Relaxed crystal structures

Ti5Ge2Si (I4/mcm), relaxed in r2SCAN:
{"group": "I4/mcm", "cell": {"a": 9.99, "c": 4.985}, "sites": [["Ti", "4b", 0, 0.5, 0.25], ["Ti", "16k", 0.0788, 0.2161, 0], ["Si", "4a", 0, 0, 0.25], ["Ge", "8h", 0.1615, 0.6615, 0]]}

Ti5Ge3 (I4/mcm), relaxed in r2SCAN:
{"group": "I4/mcm", "cell": {"a": 10, "c": 5.078}, "sites": [["Ti", "4b", 0, 0.5, 0.25], ["Ti", "16k", 0.0791, 0.2206, 0], ["Ge", "4a", 0, 0, 0.25], ["Ge", "8h", 0.1618, 0.6618, 0]]}

Ti9Ge5Si2 (I-42m), relaxed in PBEsol:
{"group": "I-42m", "cell": {"a": 9.896, "c": 4.971}, "sites": [["Ti", "2a", 0, 0, 0], ["Ge", "2b", 0, 0, 0.5], ["Si", "4c", 0, 0.5, 0], ["Ge", "8i", 0.1661, 0.1661, 0.7731], ["Ti", "16j", 0.0762, 0.7169, 0.7511]]}

Ti11Ge4Si (I422), relaxed in r2SCAN:
{"group": "I422", "cell": {"a": 10.109, "c": 5.038}, "sites": [["Si", "2a", 0, 0, 0], ["Ti", "2b", 0, 0, 0.5], ["Ti", "4c", 0, 0.5, 0], ["Ge", "8j", 0.1605, 0.6605, 0.25], ["Ti", "16k", 0.0802, 0.2198, 0.2542]]}

Ti9Ge7 (I-42m), relaxed in r2SCAN:
{"group": "I-42m", "cell": {"a": 9.983, "c": 5.072}, "sites": [["Ti", "2a", 0, 0, 0], ["Ge", "2b", 0, 0, 0.5], ["Ge", "4c", 0, 0.5, 0], ["Ge", "8i", 0.1668, 0.1668, 0.7724], ["Ti", "16j", 0.0762, 0.7212, 0.7498]]}

Ti9Ge7 (P312), relaxed in PBEsol:
{"group": "P312", "cell": {"a": 7.548, "c": 5.104}, "sites": [["Ge", "1c", "1/3", "2/3", 0], ["Ti", "1d", "1/3", "2/3", 0.5], ["Ti", "1e", "2/3", "1/3", 0], ["Ti", "1f", "2/3", "1/3", 0.5], ["Ti", "6l", 0.2465, -0.0007, 0.2552], ["Ge", "6l", 0.6162, 0.0074, 0.2538]]}

Ti10Ge5Si (I422), relaxed in r2SCAN:
{"group": "I422", "cell": {"a": 9.998, "c": 5.025}, "sites": [["Si", "2a", 0, 0, 0], ["Ge", "2b", 0, 0, 0.5], ["Ti", "4c", 0, 0.5, 0], ["Ge", "8j", 0.1616, 0.6616, 0.25], ["Ti", "16k", 0.0791, 0.2184, 0.2461]]}

Ti9Ge4Si3 (I-42m), relaxed in PBEsol:
{"group": "I-42m", "cell": {"a": 9.865, "c": 4.936}, "sites": [["Ti", "2a", 0, 0, 0], ["Si", "2b", 0, 0, 0.5], ["Si", "4c", 0, 0.5, 0], ["Ge", "8i", 0.1636, 0.1636, 0.7636], ["Ti", "16j", 0.0774, 0.7178, 0.7515]]}

Ti9Si7 (I-42m), relaxed in PBEsol:
{"group": "I-42m", "cell": {"a": 9.755, "c": 4.903}, "sites": [["Ti", "2a", 0, 0, 0], ["Si", "2b", 0, 0, 0.5], ["Si", "4c", 0, 0.5, 0], ["Si", "8i", 0.1617, 0.1617, 0.7596], ["Ti", "16j", 0.0788, 0.7195, 0.7523]]}

Ti10GeSi5 (I422), relaxed in r2SCAN:
{"group": "I422", "cell": {"a": 9.906, "c": 4.995}, "sites": [["Si", "2a", 0, 0, 0], ["Ge", "2b", 0, 0, 0.5], ["Ti", "4c", 0, 0.5, 0], ["Si", "8j", 0.1611, 0.6611, 0.25], ["Ti", "16k", 0.0797, 0.2201, 0.2461]]}
